Relaxed structures from a DFT study of the reaction O-H* + SiMe3(NHSiMe3) → O-SiMe3* + SiMe3(NH2) (first ligand exchange) on hydroxylated α-Al2O3(0001), with 15.3 bridging OH per nm²

They can include metastable forms and reference structures, such as a clean host or a free molecule. Learned potentials proposed many of the starting structures, and made any amorphous part.

A slab (Al49C6H40NO84Si2), relaxed in r2SCAN+rVV10 with the first 35 atoms held:
182
Lattice="12.5758 0 0 -6.2879 10.891 0 0 0 25" pbc="T T F"
Al 0.001 0 6
Al 8.085 1.556 6
Al 3.594 3.112 6
Al -0.897 4.668 6
Al 7.187 6.224 6
Al 2.696 7.78 6
Al -1.796 9.335 6
O 11.002 0.59 6.137
O 1.299 1.069 6.137
O 3.871 1.453 6.137
O 6.511 2.146 6.137
O 9.383 2.625 6.137
O -0.621 3.009 6.137
O 2.019 3.702 6.137
O 4.892 4.181 6.137
O 7.464 4.565 6.137
O -2.472 5.258 6.137
O 0.401 5.737 6.137
O 2.972 6.121 6.137
O 5.612 6.814 6.137
O -4.091 7.293 6.137
O -1.519 7.677 6.137
O 1.121 8.369 6.137
O 3.994 8.848 6.137
O 6.565 9.233 6.137
O -3.37 9.925 6.137
O -0.498 10.404 6.137
O 2.074 10.789 6.137
Al 5.391 1.038 7.002
Al 0.899 2.594 7.002
Al 8.984 4.149 7.002
Al 4.492 5.705 7.002
Al 0.001 7.261 7.002
Al -4.491 8.817 7.002
Al 3.594 10.373 7.002
Al 2.696 0.519 7.281
Al 10.78 2.075 7.28
Al 6.289 3.631 7.281
Al 1.797 5.187 7.281
Al -2.694 6.743 7.28
Al 5.39 8.298 7.281
Al 0.899 9.854 7.28
O 4.275 0.066 8.28
O 6.788 0.559 8.278
O 9.598 0.933 8.278
O -0.216 1.621 8.28
O 2.298 2.116 8.279
O 5.107 2.489 8.279
O 7.869 3.177 8.28
O 10.382 3.67 8.277
O 0.616 4.044 8.279
O 3.376 4.733 8.283
O 5.89 5.227 8.279
O 8.699 5.601 8.278
O -1.114 6.289 8.279
O 1.4 6.782 8.278
O 4.207 7.155 8.28
O 6.97 7.844 8.281
O -3.093 8.339 8.278
O -0.284 8.712 8.278
O 2.479 9.401 8.279
O 4.992 9.894 8.277
O -4.775 10.268 8.278
Al -0.896 4.667 9.148
Al 2.695 7.779 9.15
Al 8.086 1.554 9.151
Al 3.595 3.11 9.151
Al 7.187 6.222 9.151
Al -1.795 9.334 9.151
Al -6.287 10.89 9.15
Al 5.388 1.038 9.611
Al 0.897 2.594 9.611
Al 8.98 4.15 9.61
Al 4.488 5.706 9.612
Al -0.003 7.261 9.611
Al -4.494 8.818 9.612
Al 3.59 10.372 9.61
O 8.359 0.121 10.462
O 11.185 0.476 10.465
O 1.113 0.965 10.465
O 3.87 1.677 10.462
O 6.695 2.034 10.467
O 9.196 2.52 10.465
O -0.622 3.232 10.464
O 2.202 3.59 10.476
O 4.705 4.077 10.47
O 7.462 4.789 10.461
O -2.288 5.146 10.464
O 0.214 5.63 10.463
O 2.969 6.341 10.47
O 5.794 6.701 10.47
O 8.298 7.188 10.465
O -1.521 7.9 10.463
O 1.305 8.257 10.464
O 3.807 8.742 10.463
O 6.564 9.456 10.464
O -3.187 9.813 10.469
O -0.685 10.299 10.465
Al 2.697 0.517 11.387
Al 10.778 2.072 11.385
Al 6.293 3.629 11.386
Al 1.794 5.184 11.394
Al -2.694 6.742 11.386
Al 5.391 8.297 11.388
Al 0.899 9.852 11.385
Al 12.554 0.02 11.72
Al 8.062 1.574 11.723
Al 3.577 3.13 11.722
Al -0.923 4.686 11.714
Al 7.167 6.245 11.723
Al 2.672 7.795 11.719
Al -1.818 9.355 11.724
O 6.938 0.442 12.609
H 4.825 0.599 12.649
O 9.604 1.097 12.566
O -0.426 1.545 12.615
O 2.455 1.999 12.61
H 0.32 2.168 12.623
O 5.117 2.656 12.569
O 7.664 3.096 12.627
O -2.047 3.557 12.608
H 8.42 3.708 12.649
O 0.616 4.22 12.582
O 3.174 4.649 12.644
O 6.046 5.107 12.608
H 3.919 5.275 12.646
O 8.709 5.767 12.565
O -1.318 6.211 12.62
O 1.537 6.669 12.601
H -0.566 6.828 12.637
O 4.211 7.33 12.573
O 6.763 7.766 12.627
O -2.944 8.222 12.607
O -0.276 8.879 12.568
O 2.273 9.32 12.62
O 5.142 9.78 12.612
H 3.025 9.937 12.646
O -4.77 10.442 12.574
O -2.218 10.877 12.627
H 7.516 8.38 12.654
H 7.326 0.159 13.44
H 2.856 1.701 13.431
H -1.661 3.283 13.443
H 6.45 4.821 13.432
H -2.56 7.94 13.44
H 5.543 9.495 13.436
H 9.778 1.347 13.473
H 5.29 2.91 13.475
H 0.738 4.555 13.472
H 8.884 6.006 13.475
H 1.837 6.422 13.481
H 4.357 7.625 13.472
H -0.108 9.131 13.476
H -4.617 10.717 13.478
H 1.015 2.356 14.593
H 4.953 5.981 14.614
H -0.856 5.104 14.841
H 2.411 8.178 14.774
H 2.617 4.64 14.856
C 1.009 2.364 15.683
N 2.252 4.997 15.741
C 4.924 6.147 15.693
C 2.453 7.989 15.85
C -0.736 4.886 15.906
H 5.535 7.028 15.908
H 0.159 1.758 16.009
H 1.922 1.875 16.036
H -1.574 4.252 16.214
H 5.405 5.289 16.172
H 1.428 8.06 16.229
Si 3.183 6.333 16.348
H 3.021 8.808 16.302
Si 0.904 4.098 16.369
H -0.846 5.84 16.43
C 0.926 3.987 18.236
C 3.266 6.348 18.216
H 0.123 3.313 18.547
H 3.986 7.113 18.521
H 1.865 3.579 18.615
H 3.603 5.394 18.625
H 0.751 4.945 18.726
H 2.314 6.599 18.685

A slab (Al49C6H40NO84Si2), relaxed in r2SCAN+rVV10 with the first 35 atoms held:
182
Lattice="12.5758 0 0 -6.2879 10.891 0 0 0 25" pbc="T T F"
Al 0.001 0 6
Al 8.085 1.556 6
Al 3.594 3.112 6
Al -0.897 4.668 6
Al 7.187 6.224 6
Al 2.696 7.78 6
Al -1.796 9.335 6
O 11.002 0.59 6.137
O 1.299 1.069 6.137
O 3.871 1.453 6.137
O 6.511 2.146 6.137
O 9.383 2.625 6.137
O -0.621 3.009 6.137
O 2.019 3.702 6.137
O 4.892 4.181 6.137
O 7.464 4.565 6.137
O -2.472 5.258 6.137
O 0.401 5.737 6.137
O 2.972 6.121 6.137
O 5.612 6.814 6.137
O -4.091 7.293 6.137
O -1.519 7.677 6.137
O 1.121 8.369 6.137
O 3.994 8.848 6.137
O 6.565 9.233 6.137
O -3.37 9.925 6.137
O -0.498 10.404 6.137
O 2.074 10.789 6.137
Al 5.391 1.038 7.002
Al 0.899 2.594 7.002
Al 8.984 4.149 7.002
Al 4.492 5.705 7.002
Al 0.001 7.261 7.002
Al -4.491 8.817 7.002
Al 3.594 10.373 7.002
Al 2.695 0.519 7.281
Al 10.78 2.075 7.281
Al 6.289 3.631 7.281
Al 1.797 5.187 7.281
Al -2.694 6.743 7.28
Al 5.39 8.299 7.281
Al 0.899 9.854 7.281
O 4.275 0.066 8.281
O 6.788 0.559 8.278
O 9.598 0.932 8.278
O -0.216 1.621 8.28
O 2.298 2.115 8.279
O 5.106 2.489 8.279
O 7.868 3.177 8.279
O 10.382 3.671 8.277
O 0.616 4.044 8.278
O 3.376 4.733 8.282
O 5.889 5.226 8.278
O 8.699 5.601 8.277
O -1.114 6.289 8.278
O 1.4 6.783 8.278
O 4.207 7.155 8.28
O 6.97 7.844 8.28
O -3.092 8.338 8.278
O -0.284 8.712 8.278
O 2.479 9.401 8.28
O 4.992 9.894 8.278
O -4.775 10.268 8.279
Al -0.896 4.667 9.146
Al 7.187 6.221 9.149
Al 8.086 1.554 9.15
Al 3.594 3.111 9.153
Al 2.695 7.779 9.152
Al -1.795 9.333 9.151
Al -6.287 10.889 9.152
Al 5.387 1.038 9.611
Al 0.897 2.594 9.612
Al 8.981 4.149 9.609
Al 4.487 5.706 9.612
Al -0.002 7.261 9.611
Al -4.494 8.818 9.611
Al 3.591 10.373 9.611
O 8.36 0.12 10.462
O 11.186 0.477 10.468
O 1.113 0.965 10.467
O 3.869 1.677 10.465
O 6.694 2.033 10.467
O 9.196 2.517 10.462
O -0.623 3.231 10.461
O 2.202 3.59 10.474
O 4.704 4.077 10.468
O 7.464 4.788 10.459
O -2.289 5.148 10.462
O 0.213 5.631 10.461
O 2.968 6.341 10.471
O 5.795 6.7 10.468
O 8.299 7.188 10.465
O -1.52 7.9 10.464
O 1.304 8.257 10.465
O 3.807 8.742 10.464
O 6.563 9.456 10.463
O -3.186 9.813 10.468
O -0.685 10.299 10.466
Al 2.696 0.518 11.386
Al 10.78 2.072 11.388
Al 6.291 3.628 11.383
Al 1.793 5.185 11.4
Al -2.693 6.741 11.385
Al 5.391 8.297 11.386
Al 0.9 9.851 11.384
Al 12.554 0.021 11.724
Al 8.063 1.574 11.721
Al 3.572 3.131 11.726
Al -0.922 4.683 11.71
Al 7.167 6.244 11.719
Al 2.671 7.793 11.723
Al -1.818 9.355 11.722
O 6.939 0.441 12.61
H 4.824 0.599 12.649
O 9.604 1.095 12.567
O -0.424 1.542 12.629
O 2.45 1.998 12.617
O 5.115 2.655 12.57
O 7.665 3.095 12.626
O 10.518 3.556 12.589
H 8.422 3.705 12.644
O 0.616 4.218 12.571
O 3.168 4.648 12.641
O 6.05 5.104 12.603
H 3.907 5.28 12.644
O 8.707 5.77 12.568
O -1.318 6.207 12.624
O 1.536 6.673 12.603
H -0.561 6.818 12.637
O 4.215 7.327 12.571
O 6.764 7.763 12.627
O -2.941 8.222 12.611
H 7.517 8.378 12.649
O -0.278 8.881 12.572
O 2.274 9.322 12.619
O 5.143 9.778 12.612
H 3.025 9.94 12.64
O -4.766 10.432 12.564
O -2.218 10.877 12.629
H 0.325 2.161 12.658
H 7.335 0.161 13.438
H 2.861 1.696 13.431
H -1.701 3.308 13.445
H 6.459 4.815 13.423
H -2.541 7.935 13.435
H 5.538 9.491 13.439
H 9.781 1.346 13.473
H 5.286 2.922 13.472
H 0.738 4.533 13.467
H 8.865 6.033 13.474
H 1.798 6.439 13.5
H 4.366 7.616 13.471
H -0.115 9.157 13.474
H -4.591 10.676 13.472
H 4.869 5.809 14.532
H -1.034 4.904 14.729
H 2.738 8.433 14.778
H -0.286 3.328 15.099
H 2.352 4.768 15.106
C -0.688 4.249 15.533
C 4.902 5.906 15.617
N 2.018 5.468 15.764
C 2.951 8.295 15.841
H 5.727 6.581 15.863
H 5.142 4.924 16.036
H -1.558 3.972 16.136
H 3.794 8.941 16.107
Si 3.292 6.521 16.331
H -0.427 7.36 16.287
H 2.079 8.669 16.385
Si 0.549 5.12 16.63
C -0.205 6.746 17.164
H -1.143 6.571 17.697
H 1.288 3.077 17.827
H 0.441 7.327 17.826
C 0.836 4.027 18.124
C 3.455 6.483 18.199
H 4.244 7.177 18.503
H -0.11 3.798 18.622
H 3.736 5.489 18.553
H 2.545 6.781 18.723
H 1.496 4.49 18.859

A slab (Al49C6H40NO84Si2), relaxed in r2SCAN+rVV10 with the first 35 atoms held:
182
Lattice="12.5758 0 0 -6.2879 10.891 0 0 0 25" pbc="T T F"
Al 0.001 0 6
Al 8.085 1.556 6
Al 3.594 3.112 6
Al -0.897 4.668 6
Al 7.187 6.224 6
Al 2.696 7.78 6
Al -1.796 9.335 6
O 11.002 0.59 6.137
O 1.299 1.069 6.137
O 3.871 1.453 6.137
O 6.511 2.146 6.137
O 9.383 2.625 6.137
O -0.621 3.009 6.137
O 2.019 3.702 6.137
O 4.892 4.181 6.137
O 7.464 4.565 6.137
O -2.472 5.258 6.137
O 0.401 5.737 6.137
O 2.972 6.121 6.137
O 5.612 6.814 6.137
O -4.091 7.293 6.137
O -1.519 7.677 6.137
O 1.121 8.369 6.137
O 3.994 8.848 6.137
O 6.565 9.233 6.137
O -3.37 9.925 6.137
O -0.498 10.404 6.137
O 2.074 10.789 6.137
Al 5.391 1.038 7.002
Al 0.899 2.594 7.002
Al 8.984 4.149 7.002
Al 4.492 5.705 7.002
Al 0.001 7.261 7.002
Al -4.491 8.817 7.002
Al 3.594 10.373 7.002
Al 2.695 0.519 7.281
Al 10.781 2.074 7.281
Al 6.288 3.632 7.281
Al 1.798 5.187 7.281
Al -2.695 6.743 7.279
Al 5.389 8.299 7.283
Al 0.9 9.854 7.28
O 4.276 0.066 8.279
O 6.788 0.561 8.281
O 9.596 0.932 8.28
O -0.215 1.62 8.284
O 2.299 2.114 8.282
O 5.106 2.489 8.281
O 7.868 3.178 8.28
O 10.384 3.669 8.275
O 0.618 4.042 8.279
O 3.375 4.732 8.279
O 5.888 5.226 8.278
O 8.7 5.6 8.274
O -1.112 6.287 8.279
O 1.399 6.783 8.277
O 4.205 7.156 8.28
O 6.971 7.846 8.279
O -3.091 8.34 8.273
O -0.283 8.713 8.277
O 2.476 9.403 8.282
O 4.991 9.895 8.279
O -4.775 10.269 8.281
Al 8.086 1.558 9.148
Al -0.894 4.663 9.143
Al -1.796 9.334 9.142
Al 3.594 3.115 9.151
Al 7.185 6.223 9.15
Al 2.696 7.779 9.159
Al 6.287 10.887 9.159
Al 5.393 1.043 9.609
Al 0.902 2.588 9.615
Al 8.98 4.151 9.606
Al 4.489 5.711 9.618
Al 0.005 7.257 9.606
Al -4.501 8.819 9.61
Al 3.59 10.371 9.616
O 8.351 0.13 10.471
O 11.184 0.479 10.472
O 1.114 0.964 10.476
O 3.874 1.662 10.469
O 6.689 2.047 10.477
O 9.204 2.521 10.458
O -0.615 3.228 10.469
O 2.204 3.579 10.483
O 4.696 4.078 10.468
O 7.469 4.8 10.453
O -2.282 5.139 10.456
O 0.22 5.625 10.463
O 2.963 6.332 10.465
O 5.8 6.71 10.464
O 8.312 7.189 10.454
O -1.519 7.895 10.453
O 1.304 8.251 10.466
O 3.8 8.743 10.465
O 6.561 9.459 10.466
O -3.187 9.808 10.466
O -0.687 10.301 10.469
Al 2.695 0.51 11.387
Al 10.783 2.068 11.39
Al 6.293 3.68 11.404
Al 1.797 5.18 11.39
Al -2.688 6.729 11.373
Al 5.384 8.295 11.416
Al 0.9 9.846 11.371
Al 12.551 0.008 11.737
Al 8.071 1.601 11.709
Al 3.614 3.105 11.719
Al -0.92 4.675 11.705
Al 7.194 6.271 11.721
Al 2.695 7.79 11.737
Al -1.829 9.32 11.706
H 4.904 0.41 12.65
O 6.885 0.502 12.624
O 9.59 1.105 12.574
O -0.426 1.536 12.637
O 2.497 1.983 12.638
O 5.144 2.786 12.639
O 7.676 3.121 12.608
O -2.042 3.554 12.608
H 8.423 3.741 12.648
O 0.601 4.234 12.625
O 3.194 4.65 12.593
O 6.038 5.178 12.566
O 8.729 5.757 12.553
O -1.302 6.214 12.596
O 1.552 6.666 12.618
H -0.548 6.829 12.589
O 4.222 7.381 12.622
O 6.794 7.787 12.612
O -2.943 8.2 12.601
H 7.531 8.418 12.634
O -0.277 8.89 12.555
O 2.259 9.34 12.604
O 5.116 9.781 12.592
H 3.025 9.939 12.645
O -4.761 10.438 12.572
O -2.224 10.826 12.646
H 0.322 2.153 12.679
H 4.433 6.434 12.679
H 5.583 1.967 12.886
H 2.932 1.66 13.432
H -1.642 3.277 13.435
H 6.245 4.86 13.446
H -2.561 7.922 13.436
H 5.366 9.422 13.445
H 7.27 0.207 13.455
H 9.75 1.387 13.474
H 2.872 4.509 13.485
H 0.619 4.66 13.486
H 8.884 5.998 13.466
H 1.889 6.46 13.498
H -0.117 9.093 13.476
H -4.616 10.69 13.484
H 4.789 4.035 14.582
H 1.441 8.633 14.665
H -0.716 6.001 14.754
H 1.814 3.041 14.98
H 3.126 6.668 15.396
C 4.856 4.394 15.611
H 5.389 5.35 15.611
C 1.065 8.596 15.692
H 0.07 9.053 15.732
C -0.523 5.934 15.828
N 2.436 6.026 15.777
C 2.086 3.109 16.038
H -0.458 4.875 16.096
H 5.464 3.676 16.168
H 2.595 2.18 16.311
H -1.401 6.338 16.342
H 1.727 9.218 16.301
Si 3.185 4.578 16.417
Si 1.01 6.853 16.368
H 1.157 3.144 16.614
C 0.939 6.968 18.237
C 3.45 4.634 18.27
H 0.14 7.66 18.52
H 4.011 3.748 18.582
H 4.032 5.511 18.562
H 0.714 6.009 18.708
H 1.87 7.343 18.666
H 2.519 4.649 18.839

A slab (Al49C6H40NO84Si2), relaxed in r2SCAN+rVV10 with the first 35 atoms held:
182
Lattice="12.5758 0 0 -6.2879 10.891 0 0 0 25" pbc="T T F"
Al 0.001 0 6
Al 8.085 1.556 6
Al 3.594 3.112 6
Al -0.897 4.668 6
Al 7.187 6.224 6
Al 2.696 7.78 6
Al -1.796 9.335 6
O 11.002 0.59 6.137
O 1.299 1.069 6.137
O 3.871 1.453 6.137
O 6.511 2.146 6.137
O 9.383 2.625 6.137
O -0.621 3.009 6.137
O 2.019 3.702 6.137
O 4.892 4.181 6.137
O 7.464 4.565 6.137
O -2.472 5.258 6.137
O 0.401 5.737 6.137
O 2.972 6.121 6.137
O 5.612 6.814 6.137
O -4.091 7.293 6.137
O -1.519 7.677 6.137
O 1.121 8.369 6.137
O 3.994 8.848 6.137
O 6.565 9.233 6.137
O -3.37 9.925 6.137
O -0.498 10.404 6.137
O 2.074 10.788 6.137
Al 5.39 1.038 7.002
Al 0.899 2.594 7.002
Al 8.984 4.149 7.002
Al 4.492 5.705 7.002
Al 0.001 7.261 7.002
Al -4.49 8.817 7.002
Al 3.594 10.373 7.002
Al 2.695 0.519 7.281
Al 10.78 2.075 7.281
Al 6.289 3.631 7.281
Al 1.797 5.187 7.281
Al -2.694 6.743 7.281
Al 5.39 8.299 7.281
Al 0.898 9.854 7.28
O 4.275 0.066 8.281
O 6.788 0.559 8.278
O 9.598 0.933 8.278
O -0.216 1.622 8.28
O 2.298 2.116 8.28
O 5.107 2.49 8.279
O 7.869 3.177 8.28
O 10.383 3.671 8.278
O 0.616 4.044 8.279
O 3.376 4.733 8.282
O 5.89 5.227 8.278
O 8.699 5.601 8.278
O -1.114 6.289 8.279
O 1.4 6.782 8.278
O 4.207 7.155 8.28
O 6.97 7.845 8.281
O -3.093 8.339 8.278
O -0.283 8.712 8.278
O 2.479 9.401 8.279
O 4.992 9.894 8.277
O -4.775 10.268 8.279
Al -0.896 4.667 9.149
Al 0.001 -0.001 9.15
Al 8.086 1.554 9.151
Al 3.595 3.11 9.152
Al 7.188 6.222 9.151
Al 2.695 7.779 9.15
Al -1.795 9.334 9.152
Al 5.388 1.038 9.611
Al 0.897 2.595 9.612
Al 8.981 4.15 9.61
Al 4.488 5.706 9.612
Al -0.003 7.261 9.611
Al -4.494 8.818 9.612
Al 3.59 10.373 9.611
O 8.36 0.121 10.462
O 11.185 0.477 10.465
O 1.113 0.965 10.465
O 3.87 1.677 10.462
O 6.695 2.033 10.467
O 9.197 2.52 10.465
O -0.622 3.233 10.464
O 2.202 3.591 10.477
O 4.704 4.077 10.469
O 7.463 4.788 10.46
O -2.289 5.145 10.465
O 0.214 5.631 10.463
O 2.97 6.341 10.471
O 5.795 6.701 10.47
O 8.298 7.188 10.465
O -1.521 7.901 10.463
O 1.305 8.257 10.464
O 3.807 8.742 10.463
O 6.564 9.456 10.464
O -3.188 9.813 10.469
O -0.685 10.299 10.465
Al 2.696 0.517 11.387
Al 10.778 2.072 11.386
Al 6.293 3.629 11.385
Al 1.794 5.186 11.396
Al -2.694 6.742 11.386
Al 5.391 8.297 11.388
Al 0.899 9.852 11.385
Al 12.554 0.019 11.72
Al 8.063 1.574 11.722
Al 3.577 3.131 11.723
Al -0.923 4.686 11.715
Al 7.167 6.245 11.722
Al 2.672 7.796 11.719
Al -1.819 9.355 11.724
O 6.937 0.442 12.608
H 4.825 0.599 12.649
O 9.604 1.097 12.567
O -0.426 1.543 12.617
O 2.455 1.999 12.611
H 0.322 2.163 12.628
O 5.117 2.655 12.568
O 7.665 3.096 12.627
O -2.044 3.556 12.61
H 8.42 3.708 12.65
O 0.617 4.221 12.582
O 3.175 4.65 12.645
O 6.048 5.105 12.607
H 3.921 5.275 12.649
O 8.708 5.767 12.567
O -1.318 6.211 12.619
O 1.539 6.67 12.604
H -0.567 6.829 12.637
O 4.211 7.33 12.574
O 6.763 7.765 12.626
O -2.944 8.222 12.608
O -0.276 8.878 12.568
O 2.273 9.322 12.618
O 5.142 9.779 12.612
H 3.024 9.939 12.645
O -4.771 10.442 12.574
O -2.218 10.877 12.627
H 7.516 8.379 12.654
H 7.324 0.161 13.44
H 2.855 1.703 13.432
H -1.651 3.278 13.442
H 6.454 4.815 13.427
H -2.559 7.941 13.441
H 5.54 9.495 13.438
H 9.773 1.354 13.473
H 5.288 2.909 13.475
H 0.737 4.555 13.472
H 8.873 6.015 13.476
H 1.844 6.426 13.483
H 4.351 7.636 13.47
H -0.109 9.13 13.476
H -4.62 10.719 13.478
H 1.06 2.482 14.588
H 5.07 6.039 14.601
H 2.519 8.216 14.776
H 2.691 4.707 14.856
H -0.785 5.23 14.87
C 1.016 2.481 15.678
C 5.048 6.168 15.685
N 2.354 5.065 15.751
C -0.631 5.066 15.94
H 5.683 7.025 15.929
C 2.613 8.051 15.853
H 0.127 1.915 15.969
H 1.892 1.943 16.053
H 5.507 5.281 16.133
H -1.489 4.498 16.316
Si 3.314 6.383 16.35
H 1.612 8.166 16.28
H 3.228 8.863 16.254
Si 0.98 4.211 16.384
H -0.666 6.052 16.414
C 1.017 4.078 18.248
C 3.406 6.397 18.218
H 4.14 7.15 18.519
H 0.199 3.422 18.561
H 1.949 3.64 18.61
H 3.729 5.438 18.626
H 2.46 6.664 18.69
H 0.875 5.034 18.753

A slab (Al49C3H29O84Si), relaxed in r2SCAN+rVV10 with the first 35 atoms held:
166
Lattice="12.5758 0 0 -6.2879 10.891 0 0 0 25" pbc="T T F"
Al 0.001 0 6
Al 8.085 1.556 6
Al 3.594 3.112 6
Al -0.897 4.668 6
Al 7.187 6.224 6
Al 2.696 7.78 6
Al -1.796 9.335 6
O 11.002 0.59 6.137
O 1.299 1.069 6.137
O 3.871 1.453 6.137
O 6.511 2.146 6.137
O 9.383 2.625 6.137
O -0.621 3.009 6.137
O 2.019 3.702 6.137
O 4.892 4.181 6.137
O 7.464 4.565 6.137
O -2.472 5.258 6.137
O 0.401 5.737 6.137
O 2.972 6.121 6.137
O 5.612 6.814 6.137
O -4.091 7.293 6.137
O -1.519 7.677 6.137
O 1.121 8.369 6.137
O 3.994 8.848 6.137
O 6.565 9.233 6.137
O -3.37 9.925 6.137
O -0.498 10.404 6.137
O 2.074 10.789 6.137
Al 5.391 1.038 7.002
Al 0.899 2.594 7.002
Al 8.984 4.149 7.002
Al 4.492 5.705 7.002
Al 0.001 7.261 7.002
Al -4.491 8.817 7.002
Al 3.594 10.373 7.002
Al 2.696 0.519 7.279
Al 10.78 2.075 7.28
Al 6.289 3.631 7.28
Al 1.798 5.188 7.283
Al -2.694 6.742 7.28
Al 5.39 8.298 7.282
Al 0.9 9.854 7.28
O 4.276 0.065 8.276
O 6.79 0.56 8.276
O 9.598 0.933 8.278
O -0.215 1.622 8.278
O 2.298 2.115 8.276
O 5.107 2.489 8.278
O 7.869 3.177 8.28
O 10.381 3.672 8.276
O 0.617 4.048 8.28
O 3.376 4.736 8.285
O 5.89 5.225 8.273
O 8.7 5.6 8.278
O -1.111 6.287 8.283
O 1.401 6.784 8.284
O 4.202 7.153 8.289
O 6.971 7.845 8.277
O -3.091 8.338 8.275
O -0.28 8.711 8.279
O 2.475 9.401 8.282
O 4.992 9.894 8.277
O -4.774 10.269 8.277
Al 0.002 0.001 9.149
Al 8.087 1.555 9.15
Al 3.595 3.111 9.148
Al -0.896 4.664 9.149
Al 7.185 6.221 9.147
Al -1.792 9.334 9.144
Al 2.692 7.783 9.166
Al 5.391 1.038 9.608
Al 0.899 2.596 9.611
Al 8.982 4.151 9.609
Al 4.483 5.706 9.617
Al 0.001 7.259 9.615
Al -4.492 8.818 9.606
Al 3.591 10.372 9.611
O 8.362 0.12 10.464
O 11.187 0.479 10.465
O 1.113 0.966 10.465
O 3.872 1.672 10.461
O 6.698 2.033 10.466
O 9.198 2.521 10.464
O -0.627 3.235 10.45
O 2.212 3.585 10.463
O 4.712 4.075 10.463
O 7.466 4.787 10.462
O -2.285 5.148 10.466
O 0.226 5.643 10.488
O 2.95 6.338 10.499
O 5.805 6.699 10.452
O 8.299 7.188 10.46
O -1.524 7.898 10.456
O 1.305 8.246 10.49
O 3.8 8.742 10.46
O 6.566 9.459 10.456
O -3.187 9.815 10.461
O -0.681 10.3 10.456
Al 2.695 0.516 11.383
Al 10.783 2.077 11.381
Al 6.295 3.629 11.383
Al 1.808 5.169 11.419
Al -2.699 6.742 11.38
Al 5.394 8.302 11.367
Al 0.904 9.851 11.384
Al 12.553 0.021 11.722
Al 8.065 1.575 11.722
Al 3.583 3.119 11.714
Al -0.918 4.694 11.716
Al 7.163 6.246 11.717
Al -1.82 9.357 11.706
Al 2.675 7.781 11.758
O 0.629 4.204 12.52
O 4.259 7.317 12.502
O -0.279 8.88 12.543
O 6.942 0.439 12.61
H 4.825 0.597 12.644
O 9.608 1.105 12.566
O -0.42 1.546 12.622
O 2.453 1.997 12.612
H 0.339 2.155 12.631
O 5.124 2.648 12.563
O 7.667 3.098 12.627
O -2.036 3.562 12.61
H 8.422 3.71 12.647
O 3.185 4.631 12.623
O 6.046 5.11 12.614
H 3.926 5.259 12.643
O 8.706 5.769 12.564
O -1.32 6.217 12.627
H -0.598 6.867 12.613
O 6.77 7.77 12.618
O -2.946 8.227 12.598
H 7.525 8.381 12.641
O 2.281 9.32 12.636
O 5.139 9.781 12.6
O -4.768 10.436 12.563
O -2.216 10.874 12.622
H 3.042 9.926 12.651
O 1.628 6.682 12.819
H 7.337 0.155 13.438
H 2.858 1.699 13.431
H -1.638 3.267 13.433
H 0.823 4.333 13.446
H 6.463 4.814 13.427
H 4.484 7.436 13.421
H -2.569 7.955 13.438
H -0.159 9.16 13.449
H 5.517 9.476 13.428
H 9.774 1.365 13.472
H 5.285 2.913 13.468
H 8.87 6.032 13.469
H -4.603 10.688 13.471
Si 1.653 6.678 14.468
H -0.563 7.768 14.945
H 1.795 4.204 15.005
H 4.094 6.363 15.015
H 3.644 8.096 15.034
H 0.107 4.785 15.147
H 0.779 8.945 15.082
C 1.16 5.049 15.284
C 3.308 7.081 15.265
C 0.473 7.91 15.259
H 3.169 7.037 16.349
H 0.506 7.755 16.342
H 1.297 5.201 16.358
